Relaxed structures: amorphous SiO2/HfO2 with an oxide layer of 50% La and 50% Tc

Each slab has the added oxide between SiO2 below and HfO2 above. Learned potentials melted, quenched and relaxed it. DFT then relaxed only its middle, for up to 12 steps.

A slab (Hf24La4O116Si24Tc4), relaxed in r2SCAN:
172
Lattice="10.5 0 0 0 10.5 0 0 0 31" pbc="T T F"
O 7.79 6.24 5.288
O 4.939 6.402 5.34
O 10.41 6.859 5.278
O 6.233 4.165 5.513
O 9.533 4.225 5.618
O 0.733 9.463 5.649
O 2.525 7.428 5.663
O 2.498 0.951 5.828
Si 6.339 5.727 5.843
O 10.414 1.648 5.934
O 7.831 2.153 5.91
Si 9.263 5.832 5.871
Si 0.988 7.881 5.998
O 5.089 1.95 6.072
Si 1.001 0.464 6.276
Si 9.294 2.764 6.344
Si 6.422 2.822 6.381
Si 3.802 6.824 6.455
Si 3.625 1.691 6.74
O 2.949 3.075 7.226
O 6.349 5.993 7.45
O 4.55 7.909 7.42
O 3.467 5.588 7.488
O 9.305 6.053 7.495
O 0.857 7.606 7.601
O 1.061 4.887 7.837
O 0.977 0.293 7.882
O 7.126 8.416 7.925
O 3.947 0.714 7.973
O 9.174 3.035 7.968
O 6.599 3.22 7.968
Si 2.572 4.368 8.101
Si 0.24 6.236 8.231
Si 5.906 7.375 8.155
O 9.079 9.995 8.613
O 6.504 0.295 8.718
Si 7.905 3.385 8.945
Si 7.565 9.588 8.944
Si 0.061 10.395 9.138
Si 5.004 0.55 9.261
O 2.71 3.986 9.658
O 5.529 7.219 9.727
O 7.911 4.757 9.822
O 0.063 6.326 9.811
O 7.901 2.184 10.013
O 0.506 9.091 10.017
O 4.605 9.713 10.094
O 0.125 1.139 10.174
O 5.3 1.761 10.393
O 7.163 9.056 10.448
Si 5.597 8.55 10.717
Si 6.738 2.101 11.136
Si 2.498 3.897 11.279
Si 0.225 6.002 11.37
Si 7.861 4.887 11.466
Si 0.274 9.073 11.62
Si 0.641 1.31 11.715
O 1.683 2.536 11.732
O 1.567 5.198 11.693
O 6.952 3.554 11.914
O 9.453 5.133 11.902
O 3.883 4.119 12.005
O 7.217 0.916 12.122
O 0.317 7.497 12.102
O 9.249 9.502 12.095
O 7.157 6.097 12.235
O 5.16 8.105 12.17
O 1.205 10.309 12.167
O 9.788 1.516 12.63
Si 8.605 0.392 12.779
La 4.884 5.94 12.841
La 8.617 7.672 14.008
O 8.188 10.335 14.215
O 3.59 5.318 14.89
O 3.389 0.419 15.008
O 10.472 8.205 14.99
O 6.178 6.103 15.085
O 8.753 5.214 15.269
O 0.567 1.744 15.589
O 6.628 3.422 15.598
Tc 7.191 4.965 15.925
O 7.61 8.272 15.962
O 5.506 10.112 16.204
Hf 7.721 10.256 16.215
O 3.945 8.206 16.364
Tc 3.644 9.979 16.366
Tc 3.027 4.893 16.464
Si 0.291 8.842 16.458
O 1.803 9.54 16.485
O 3.011 3.222 16.623
O 8.423 1.754 16.686
O 1.451 5.484 16.664
O 9.726 10.103 16.654
Tc 10.166 1.889 16.989
O 10.273 3.532 17.417
O 7.11 5.364 17.621
O 0.122 7.784 17.638
La 5.927 7.878 17.627
O 4.058 5.565 17.727
O 3.674 0.266 18.003
O 7.182 9.944 18.111
O 0.421 1.124 18.398
La 0.154 5.928 18.902
O 8.448 6.797 19.604
O 2.329 6.977 19.559
O 2.096 4.278 19.698
O 5.521 6.633 19.713
O 5.394 4.119 19.848
O 8.832 4.185 19.803
O 5.365 9.165 19.772
O 9.044 9.302 19.929
Hf 3.686 5.547 20
O 1.931 9.743 19.997
Hf 7.237 10.374 20.014
Hf 3.837 0.057 20.067
Hf 7.167 5.323 20.146
Hf 0.055 0.084 20.203
O 5.726 1.169 20.434
O 8.61 1.287 20.38
O 3.38 1.792 20.97
O 0.427 1.786 21.172
O 0.219 6.968 21.161
Hf 5.242 2.868 21.341
Hf 9.118 2.992 21.325
Hf 1.886 3.172 21.329
Hf 8.925 7.838 21.325
Hf 1.953 8.047 21.263
Hf 5.45 7.89 21.416
O 3.706 6.834 21.625
O 7.147 6.636 21.743
O 7.161 3.823 21.772
O 3.684 4.21 21.829
O 7.148 9.284 21.777
O 3.778 9.403 21.8
O 0.188 4.197 21.887
O 0.197 9.413 21.883
O 1.94 2.943 23.488
O 5.438 2.941 23.488
O 8.939 2.942 23.489
O 1.937 8.192 23.489
O 5.439 8.192 23.491
O 8.939 8.192 23.491
O 1.94 0.217 23.684
O 5.442 0.216 23.683
O 8.939 0.216 23.688
O 1.942 5.467 23.681
O 5.439 5.467 23.684
O 8.94 5.465 23.687
Hf 0.191 4.353 23.972
Hf 3.69 4.353 23.973
Hf 7.188 4.354 23.973
Hf 0.19 9.603 23.975
Hf 3.689 9.604 23.973
Hf 7.189 9.603 23.977
Hf 1.941 1.689 25.071
Hf 5.44 1.688 25.071
Hf 8.939 1.688 25.073
Hf 1.941 6.937 25.071
Hf 5.439 6.938 25.073
Hf 8.941 6.938 25.073
O 0.19 2.979 25.442
O 3.689 2.981 25.444
O 7.186 2.98 25.443
O 0.19 8.228 25.446
O 3.686 8.231 25.443
O 7.189 8.23 25.449
O 0.19 0.54 25.498
O 3.691 0.541 25.497
O 7.189 0.541 25.502
O 0.193 5.788 25.497
O 3.69 5.79 25.5
O 7.188 5.791 25.497

A slab (Hf24La4O116Si24Tc4), relaxed in r2SCAN:
172
Lattice="10.5 0 0 0 10.5 0 0 0 31" pbc="T T F"
O 7.074 5.351 5.333
O 8.519 3.264 5.404
O 4.987 6.878 5.493
O 9.658 9.838 5.524
O 0.181 1.954 5.672
O 0.359 4.674 5.685
O 10.15 7.222 5.696
O 5.812 2.971 5.771
O 3.707 4.437 5.808
O 2.232 6.563 5.763
O 7.643 7.976 5.774
Si 7.146 3.866 6.001
Si 6.57 6.749 5.983
Si 9.993 3.36 6.095
Si 3.713 6.039 6.156
Si 9.18 8.419 6.2
Si 0.029 0.477 6.324
Si 0.732 6.16 6.264
O 3.584 1.677 6.416
Si 4.358 3.107 6.505
O 1.559 10.446 6.532
Si 2.772 0.63 7.375
O 7.267 3.893 7.626
O 6.54 6.491 7.572
O 9.819 3.483 7.707
O 9.779 0.637 7.768
O 3.912 6.239 7.76
O 9.44 8.628 7.819
O 0.684 6.24 7.894
O 3.672 9.899 7.976
O 4.418 3.445 8.075
O 2.139 1.494 8.603
Si 8.556 4.02 8.581
Si 5.299 6.483 8.583
Si 9.726 9.904 8.845
O 8.817 5.601 8.904
O 5.17 7.94 9.213
Si 10.394 6.042 9.283
Si 4.233 9.238 9.374
Si 4.622 3.799 9.628
O 8.289 10.105 9.603
O 5.22 5.318 9.719
O 0.526 9.822 9.755
O 8.729 3.176 9.952
O 5.408 10.232 10.009
Si 2.23 2.054 10.121
O 0.362 4.778 10.194
O 0.387 7.318 10.157
O 2.877 8.723 10.171
O 3.15 3.405 10.256
O 5.717 2.914 10.401
Si 1.286 8.622 10.571
Si 6.984 10.168 10.572
O 0.737 2.303 10.696
Si 10.115 3.47 10.786
O 2.934 0.905 11.071
O 7.162 1.028 11.43
O 7.096 8.859 11.495
Si 6.297 2.34 11.803
O 1.125 8.828 12.146
O 9.615 3.735 12.292
Si 3.681 0.806 12.493
O 4.973 1.767 12.641
O 7.033 3.385 12.758
Si 7.629 8.254 12.895
O 7.394 6.688 12.96
O 4.032 9.826 12.986
O 4.237 4.303 13.093
O 9.167 8.619 13.177
Si 0.264 8.835 13.544
O 2.686 1.682 13.553
O 4.362 7.242 13.834
O 8.423 1.383 13.883
Tc 8.893 2.986 13.857
Si 4.78 8.777 14.014
O 6.474 8.964 13.966
Tc 3.437 3.245 14.152
O 0.34 10.316 14.205
La 6.205 5.558 14.376
O 10.433 2.925 14.506
O 0.923 7.805 14.597
O 2.229 4.227 14.779
O 8.018 3.862 15.115
O 4.507 2.873 15.426
O 4.526 9.159 15.57
La 2.738 6.9 15.767
O 8.46 9.716 16.035
O 7.05 7.072 16.071
Hf 10.336 10.39 16.114
Hf 6.643 9.177 16.236
O 4.752 5.904 16.506
O 9.697 1.585 16.638
O 6.053 0.553 16.888
O 1.511 2.493 16.964
O 1.768 10.206 16.973
O 1.744 5.125 17.202
La 7.735 2.201 17.295
La 3.802 0.96 17.53
Hf 6.253 6.327 17.75
O 10.269 9.026 17.808
O 9.976 3.966 17.973
O 2.562 8.007 18.019
Tc 1.149 3.728 18.08
O 6.886 4.386 18.061
O 6.306 8.469 18.162
O 3.518 3.094 18.411
Tc 1.334 9.094 18.578
O 7.949 0.881 19.273
O 1.893 0.029 19.491
O 7.867 6.362 19.468
O 5.032 0.403 19.572
O 1.04 2.65 19.642
O 5.06 5.855 19.582
O 1.858 5.157 19.698
Hf 6.782 9.72 19.702
Hf 3.701 4.252 19.953
O 0.784 8.128 19.952
Hf 7.126 4.531 20.098
O 5.571 3.282 20.498
O 8.593 9.075 20.458
O 8.515 3.276 20.659
O 3.141 7.917 20.95
Hf 1.654 1.419 21.128
Hf 8.554 1.401 21.111
Hf 1.605 6.576 21.116
O 6.308 8.329 21.091
Hf 4.867 1.511 21.233
O 3.188 2.776 21.239
Hf 8.375 7.27 21.167
Hf 4.825 7.049 21.267
O 10.149 6.201 21.61
O 6.741 0.586 21.656
O 10.327 0.683 21.658
O 3.352 5.513 21.748
O 6.787 5.746 21.734
O 3.251 0.345 21.753
O 1.489 1.667 23.35
O 4.995 1.664 23.349
O 4.994 6.914 23.347
O 8.495 6.915 23.347
O 8.492 1.667 23.353
O 1.489 6.918 23.352
O 1.493 4.388 23.546
O 4.993 4.387 23.54
O 8.493 4.387 23.549
O 1.492 9.64 23.549
O 4.994 9.636 23.543
O 8.492 9.638 23.544
Hf 3.243 0.252 23.832
Hf 6.743 0.254 23.834
Hf 10.241 0.254 23.835
Hf 3.243 5.502 23.831
Hf 6.743 5.501 23.829
Hf 10.243 5.503 23.835
Hf 1.493 2.916 24.935
Hf 4.992 2.916 24.933
Hf 8.492 2.916 24.939
Hf 1.491 8.166 24.937
Hf 4.993 8.164 24.933
Hf 8.492 8.165 24.933
O 3.242 1.619 25.304
O 6.743 1.621 25.309
O 10.242 1.621 25.31
O 3.244 6.869 25.305
O 6.744 6.87 25.303
O 10.24 6.871 25.31
O 3.244 4.061 25.358
O 6.739 4.064 25.36
O 10.243 4.064 25.363
O 3.243 9.311 25.359
O 6.741 9.312 25.36
O 10.24 9.313 25.361

A slab (Hf24La4O116Si24Tc4), relaxed in r2SCAN:
172
Lattice="10.5 0 0 0 10.5 0 0 0 31" pbc="T T F"
O 1.726 0.815 5.309
O 8.563 4.352 5.363
O 8.873 7.211 5.442
O 9.904 9.843 5.43
O 4.494 1.259 5.508
O 7.326 1.817 5.633
O 9.898 2.016 5.667
O 2.766 3.223 5.69
O 5.592 3.574 5.914
Si 0.227 0.651 5.971
Si 2.967 1.622 6.001
Si 8.563 2.838 6.048
Si 8.208 5.837 6.019
O 6.58 5.995 5.971
Si 5.797 2.002 6.176
O 1.761 5.754 6.195
Si 9.53 8.482 6.258
Si 2.728 4.519 6.644
Si 5.654 4.928 6.78
O 0.451 7.987 6.812
O 4.114 5.325 6.905
Si 1.43 6.865 7.346
O 8.553 8.902 7.471
O 0.432 0.506 7.587
O 2.876 1.287 7.595
O 8.64 5.703 7.59
O 5.712 1.647 7.747
O 8.455 3.114 7.662
O 2.737 7.598 7.976
O 2.188 3.916 8.059
O 6.353 4.644 8.226
Si 7.969 4.474 8.436
Si 1.719 0.686 8.57
O 0.811 6.047 8.598
O 4.285 9.689 8.747
Si 5.392 0.425 8.841
O 6.681 10.021 8.889
Si 8.082 9.222 8.969
Si 1.703 4.862 9.231
Si 3.072 8.668 9.161
O 1.85 9.715 9.239
O 9.146 10.195 9.734
O 1.537 1.618 9.907
O 3.095 5.32 9.911
O 7.775 7.97 9.928
O 8.36 4.489 9.999
O 5.223 1.21 10.235
O 0.712 4.151 10.251
O 3.132 7.82 10.582
Si 3.176 6.29 11.196
Si 8.968 0.073 11.307
O 7.536 0.776 11.548
Si 1.285 1.471 11.511
Si 8.547 5.067 11.51
Si 8.081 7.861 11.526
O 9.07 6.593 11.573
Si 5.962 1.2 11.688
O 10.269 0.927 11.778
Si 0.84 4.374 11.835
O 4.561 6.081 11.971
O 1.869 5.652 12.082
O 8.858 9.153 12.101
O 2.425 0.584 12.214
O 9.787 4.37 12.326
O 7.113 5.016 12.268
O 6.709 7.559 12.331
O 5.956 2.63 12.366
O 1.428 2.925 12.365
O 5.055 0.163 12.607
Si 5.995 6.161 12.765
Si 3.639 0.532 13.328
O 0.531 7.749 13.748
O 3.8 1.996 14.045
O 5.719 5.733 14.271
La 5.898 3.372 14.402
O 3.154 9.996 14.467
O 6.782 8.922 14.709
O 9.618 2.929 14.817
O 1.114 5.25 14.824
O 9.011 6.316 14.91
Tc 0.154 6.697 14.992
La 2.016 2.962 15.108
O 6.664 1.131 15.367
O 3.929 4.367 15.729
O 3.737 7.335 15.704
Tc 6.574 10.003 15.967
O 7.572 3.811 16.393
Tc 9.215 3.154 16.458
Tc 4.296 5.949 16.515
O 0.5 7.499 16.516
Hf 2.918 9.923 16.453
O 0.637 2.545 16.819
O 5.031 9.746 16.764
O 3.019 1.315 16.952
O 0.944 10.264 17.019
O 5.922 6.076 17.085
O 7.814 9.738 17.094
O 9.836 4.593 17.254
O 8.729 1.714 17.374
O 3.369 5.863 17.904
O 2.693 8.662 18.02
Hf 0.359 8.743 18.223
Hf 1.493 1.565 18.367
La 8.047 5.582 18.533
O 9.06 7.656 18.557
O 10.343 2.304 19.334
O 2.514 2.947 19.396
O 9.586 10.007 19.352
Hf 8.557 1.335 19.465
O 1.127 7.513 19.645
O 1.51 10.365 19.704
O 7.589 3.173 19.835
O 6.817 7.011 19.848
O 7.088 10.402 19.899
Hf 2.923 8.691 20.028
Hf 8.12 8.62 20.126
O 4.285 10.035 20.308
O 9.613 5.643 20.619
O 3.953 7.238 20.81
O 4.641 4.657 21.069
Hf 3.048 3.266 21.188
O 4.614 2.007 21.285
Hf 5.731 0.071 21.425
O 9.385 1.18 21.37
Hf 6.198 3.359 21.361
La 10.093 3.476 21.374
Hf 5.649 6.628 21.423
Hf 0.475 6.818 21.369
Hf 0.343 10.341 21.385
O 9.633 8.515 21.471
O 1.643 5.004 21.83
O 6.683 8.632 21.845
O 1.681 1.758 21.896
O 1.746 8.701 21.879
O 6.987 1.614 22.001
O 7.048 5.103 21.964
O 0.483 3.369 23.547
O 0.481 6.87 23.548
O 0.48 10.368 23.548
O 5.733 3.369 23.553
O 5.731 6.871 23.553
O 5.729 10.37 23.553
O 3.012 3.37 23.746
O 8.26 3.37 23.75
O 3.01 6.869 23.747
O 3.008 10.37 23.747
O 8.258 6.873 23.751
O 8.258 10.371 23.75
Hf 1.897 1.62 24.031
Hf 7.147 1.621 24.038
Hf 1.899 5.118 24.031
Hf 7.148 5.121 24.037
Hf 1.896 8.619 24.031
Hf 7.145 8.621 24.04
Hf 4.483 3.369 25.137
Hf 9.736 3.37 25.134
Hf 4.481 6.868 25.137
Hf 9.734 6.87 25.134
Hf 4.48 10.369 25.138
Hf 9.734 10.37 25.134
O 0.529 1.621 25.502
O 5.778 1.619 25.51
O 0.53 5.118 25.502
O 5.778 5.119 25.507
O 0.529 8.62 25.505
O 5.777 8.62 25.512
O 3.336 1.62 25.56
O 8.588 1.621 25.563
O 3.337 5.12 25.561
O 8.59 5.122 25.562
O 3.336 8.62 25.559
O 8.589 8.622 25.563

A slab (Hf24La4O116Si24Tc4), relaxed in r2SCAN:
172
Lattice="10.5 0 0 0 10.5 0 0 0 31" pbc="T T F"
O 9.453 1.031 5.394
O 2.692 1.472 5.406
O 0.976 9.902 5.386
O 3.265 4.152 5.628
O 9.105 8.671 5.592
O 3.424 9.337 5.579
O 4.354 6.725 5.652
O 8.498 3.562 5.775
Si 9.963 10.041 5.905
O 0.69 3.065 6.024
Si 2.359 10.477 6.001
O 5.934 4.643 6.064
O 8.193 6.123 6.119
Si 9.647 2.476 6.189
Si 2.338 2.895 6.156
Si 4.397 5.188 6.267
Si 4.208 8.184 6.399
Si 7.524 4.675 6.504
Si 8.807 7.499 6.725
O 5.645 8.907 6.677
O 9.979 10.101 7.527
O 2.252 0.192 7.633
O 10.143 7.243 7.589
O 2.799 2.696 7.713
O 9.347 2.107 7.752
O 3.961 5.355 7.835
O 3.351 7.867 7.752
O 7.769 8.031 7.832
O 7.481 0.161 7.879
Si 6.704 9.219 7.862
O 7.533 4.379 8.09
Si 9.003 0.622 8.309
Si 2.952 1.328 8.577
Si 3.072 6.487 8.587
O 1.5 6.109 8.721
O 4.458 0.77 8.841
Si 0.082 6.774 9.076
O 5.905 9.071 9.241
Si 8.355 4.6 9.44
O 9.317 5.862 9.487
O 8.742 0.857 9.88
O 9.351 3.407 9.916
O 2.175 1.487 9.97
Si 5.083 10.235 9.992
O 3.647 6.822 10.07
O 0.327 7.654 10.411
O 7.237 4.683 10.605
O 6.184 0.565 10.854
O 4.022 9.401 10.891
O 1.292 3.789 11.136
Si 7.735 0.913 11.165
Si 10.246 3.296 11.228
Si 3.77 7.827 11.346
Si 1.79 2.15 11.391
O 0.164 1.804 11.706
O 7.537 2.39 11.949
Si 7.512 4.014 12.037
Si 0.709 7.604 12.022
O 8.572 10.373 12.049
O 2.326 7.826 12.127
O 9.247 4.192 12.341
O 5.063 7.379 12.268
O 2.827 2.016 12.545
O 4.152 5.07 12.711
O 0.44 6.093 12.715
O 10.259 8.656 12.755
O 6.697 4.895 13.091
Si 5.319 6.021 13.19
O 7.87 7.64 13.313
Tc 8.472 9.196 13.514
Si 10.061 5.089 13.618
O 6.993 10.059 13.863
La 2.936 3.825 14.03
O 0.43 3.831 14.256
O 9.027 5.549 14.671
O 5.464 6.364 14.766
O 0.56 7.667 15.048
O 9.22 9.418 15.036
La 5.951 1.181 15.409
O 9.527 1.721 15.371
O 4.326 2.743 15.43
Si 0.264 2.723 15.53
O 1.663 1.931 15.646
O 5.203 9.072 15.56
La 7.207 5.389 16.011
O 3.128 7.283 16.09
O 7.324 3.112 16.307
O 2.395 4.353 16.4
Tc 10.321 8.061 16.497
Tc 4.574 7.915 16.638
O 8.692 7.495 16.677
O 7.422 0.442 17.049
Hf 3.091 2.304 17.036
O 10.363 3.488 16.95
O 0.314 9.62 17.105
Hf 8.655 1.93 17.195
O 4.597 1.038 17.344
O 5.699 6.747 17.491
O 0.675 6.874 17.522
O 5.631 3.943 17.968
Hf 1.327 4.679 17.978
O 4.242 8.846 18.04
O 2.056 1.056 18.732
O 2.673 3.364 18.774
O 9.675 1.389 18.917
La 5.973 0.162 18.988
O 7.406 2.351 19.119
O 2.304 5.982 19.176
O 7.38 5.242 19.273
O 10.222 5.322 19.325
O 7.035 8.608 19.336
O 9.771 8.691 19.261
O 1.839 8.795 19.401
Hf 0.51 10.395 19.373
Tc 6.135 3.639 19.568
Hf 6.072 6.896 19.662
Hf 0.578 7.158 19.732
O 4.897 2.534 20.143
O 5.042 5.077 20.277
Hf 2.868 1.843 20.446
O 4.179 0.146 20.499
O 4.393 7.475 20.563
Hf 8.709 1.737 20.833
Hf 8.453 8.822 20.834
Hf 8.813 5.181 20.858
Hf 3.166 5.452 20.862
Hf 3.149 9.006 20.86
O 9.748 0.007 21.046
O 9.679 3.426 21.108
O 1.755 0.249 21.215
O 7.228 0.176 21.188
O 9.665 7.064 21.185
O 2.267 3.672 21.287
O 7.119 3.691 21.252
O 7.155 7.039 21.326
O 1.909 7.099 21.373
O 3.081 1.887 22.955
O 8.332 1.886 22.957
O 3.081 5.38 22.953
O 8.33 5.383 22.958
O 3.079 8.886 22.951
O 8.329 8.884 22.956
O 5.803 1.881 23.145
O 0.551 5.385 23.149
O 5.803 5.378 23.15
O 5.801 8.88 23.147
O 0.553 1.889 23.151
O 0.552 8.886 23.151
Hf 1.667 0.137 23.437
Hf 6.918 0.132 23.438
Hf 1.671 3.637 23.439
Hf 6.921 3.631 23.438
Hf 1.666 7.134 23.435
Hf 6.917 7.13 23.439
Hf 4.335 1.88 24.538
Hf 9.584 1.886 24.542
Hf 4.332 5.378 24.539
Hf 9.583 5.383 24.542
Hf 4.33 8.88 24.536
Hf 9.58 8.883 24.541
O 3.037 0.132 24.91
O 8.287 0.134 24.913
O 3.04 3.635 24.914
O 8.289 3.634 24.915
O 3.036 7.135 24.906
O 8.285 7.137 24.913
O 0.229 0.136 24.962
O 5.479 0.13 24.96
O 0.232 3.637 24.968
O 5.482 3.627 24.964
O 0.228 7.133 24.964
O 5.477 7.128 24.962

A slab (Hf24La4O116Si24Tc4), relaxed in r2SCAN:
172
Lattice="10.5 0 0 0 10.5 0 0 0 31" pbc="T T F"
O 9.097 1.572 5.202
O 8.231 4.339 5.29
O 7.171 6.848 5.292
O 8.261 9.441 5.348
O 0.413 10.182 5.591
Si 9.341 0.075 5.853
O 3.192 10.084 5.943
Si 8.939 3.014 5.994
O 5.529 4.785 5.962
Si 7.1 5.345 5.972
Si 7.196 8.347 5.98
O 5.653 8.899 5.998
O 5.599 0.946 6.176
O 2.897 3.779 6.415
O 10.487 3.394 6.505
Si 4.717 10.113 6.563
Si 1.708 10.411 6.575
O 1.726 1.472 7.013
O 7.702 2.66 7.018
Si 4.393 4.19 7.021
Si 1.526 3.075 7.079
Si 6.295 1.896 7.314
O 9.164 0.213 7.471
O 7.541 5.536 7.532
O 7.702 8.119 7.509
O 5.116 2.912 7.717
O 1.435 9.415 7.831
O 4.487 10.1 8.172
O 4.138 5.215 8.254
O 6.744 0.899 8.506
Si 7.386 6.855 8.476
O 1.603 3.578 8.612
Si 8.28 0.438 8.791
O 5.848 6.997 8.975
Si 2.864 4.534 9.241
Si 1.541 9.605 9.459
O 2.649 0.241 9.637
O 8.528 6.718 9.608
O 8.186 9.547 9.628
Si 4.228 0.02 9.675
O 8.811 1.573 9.819
O 2.09 5.763 9.883
O 2.016 8.249 10.15
O 3.581 3.682 10.415
Si 5.379 7.761 10.384
O 4.685 9.216 10.435
O 4.661 1.349 10.469
O 0.418 10.281 10.454
Si 2.587 6.928 10.876
O 4.207 6.846 11.003
Si 3.584 2.304 11.243
Si 8.859 6.535 11.194
Si 7.951 9.168 11.19
O 6.665 8.162 11.289
Si 8.56 1.599 11.433
O 2.04 1.833 11.479
O 10.217 5.773 11.555
Si 0.831 0.753 11.729
O 7.643 5.599 11.714
O 7.667 2.868 11.846
O 9.056 8.096 11.763
O 7.931 0.135 11.913
O 10.044 1.703 12.082
O 1.973 6.762 12.35
Si 7.376 4.291 12.622
O 4.098 2.361 12.784
O 5.765 4.35 12.931
Si 0.737 5.749 12.85
O 1.199 0.044 13.12
O 1.226 4.244 13.082
Si 4.891 3.342 13.842
O 8.216 4.349 13.976
O 0.189 6.492 14.143
La 1.685 2.529 14.273
La 0.574 8.648 14.478
O 3.636 3.816 14.752
O 5.847 2.69 14.973
O 8.932 8.53 15.34
O 5.347 9.775 15.623
Hf 7.5 3.907 15.784
O 2.779 8.942 15.783
O 3.341 1.173 15.955
O 8.487 2.452 16.421
Tc 3.921 10.05 16.431
O 0.145 9.961 16.462
Hf 4.341 3.118 16.729
O 1.935 3.327 16.653
O 5.702 4.583 16.714
Tc 9.094 9.232 16.982
O 7.571 10.049 16.956
O 8.007 5.143 17.274
O 6.523 7.401 17.261
O 5.32 1.871 17.756
O 1.458 5.736 17.822
O 9.319 7.771 17.866
Tc 6.469 5.958 18.104
O 4.114 9.724 18.115
Tc 1.643 4.114 18.238
La 7.65 1.59 18.366
O 0.025 3.469 18.524
O 3.42 3.671 18.605
O 4.859 5.911 18.611
O 9.318 10.263 18.709
O 6.541 3.635 19.538
O 7.337 6.153 19.652
La 10.041 6.372 19.845
O 3.517 1.129 20.015
O 6.103 8.586 20.04
O 0.948 8.373 20.1
O 6.066 1.045 20.212
Hf 4.759 2.796 20.179
O 1.547 4.424 20.178
O 0.755 1.164 20.29
Hf 4.775 9.979 20.339
Hf 10.075 9.852 20.545
O 8.683 1.826 20.603
Hf 10.273 2.999 20.679
O 8.962 7.991 20.758
O 8.982 4.522 21.018
O 4.73 4.668 21.017
Hf 6.874 4.723 21.317
O 3.438 6.751 21.582
Hf 7.208 8.281 21.647
Hf 2.232 1.106 21.67
O 3.308 9.726 21.652
Hf 7.287 1.101 21.847
O 3.35 2.845 21.804
Hf 2.032 8.077 21.795
Hf 2.809 4.896 21.861
O 8.521 10.037 21.87
O 6.276 2.901 22.168
O 0.933 6.346 22.161
O 6.462 6.488 22.216
O 5.965 9.976 22.218
O 0.799 2.832 22.292
O 0.831 9.941 22.251
O 2.07 1.183 23.877
O 7.322 1.191 23.883
O 2.072 4.687 23.878
O 7.322 4.681 23.883
O 2.071 8.185 23.882
O 7.321 8.185 23.882
O 4.794 1.187 24.073
O 10.043 1.185 24.072
O 4.794 4.684 24.076
O 10.044 4.686 24.074
O 4.795 8.185 24.077
O 10.043 8.186 24.076
Hf 0.658 2.936 24.358
Hf 5.911 2.935 24.369
Hf 0.659 6.436 24.364
Hf 5.908 6.434 24.366
Hf 0.659 9.936 24.362
Hf 5.909 9.937 24.364
Hf 3.322 1.184 25.462
Hf 8.574 1.185 25.467
Hf 3.322 4.683 25.465
Hf 8.574 4.684 25.467
Hf 3.323 8.184 25.466
Hf 8.573 8.185 25.466
O 2.028 2.936 25.832
O 7.279 2.938 25.846
O 2.028 6.436 25.839
O 7.279 6.436 25.839
O 2.028 9.939 25.837
O 7.279 9.939 25.837
O 4.469 2.933 25.891
O 9.722 2.934 25.887
O 4.47 6.434 25.89
O 9.72 6.435 25.89
O 4.469 9.935 25.888
O 9.72 9.935 25.89
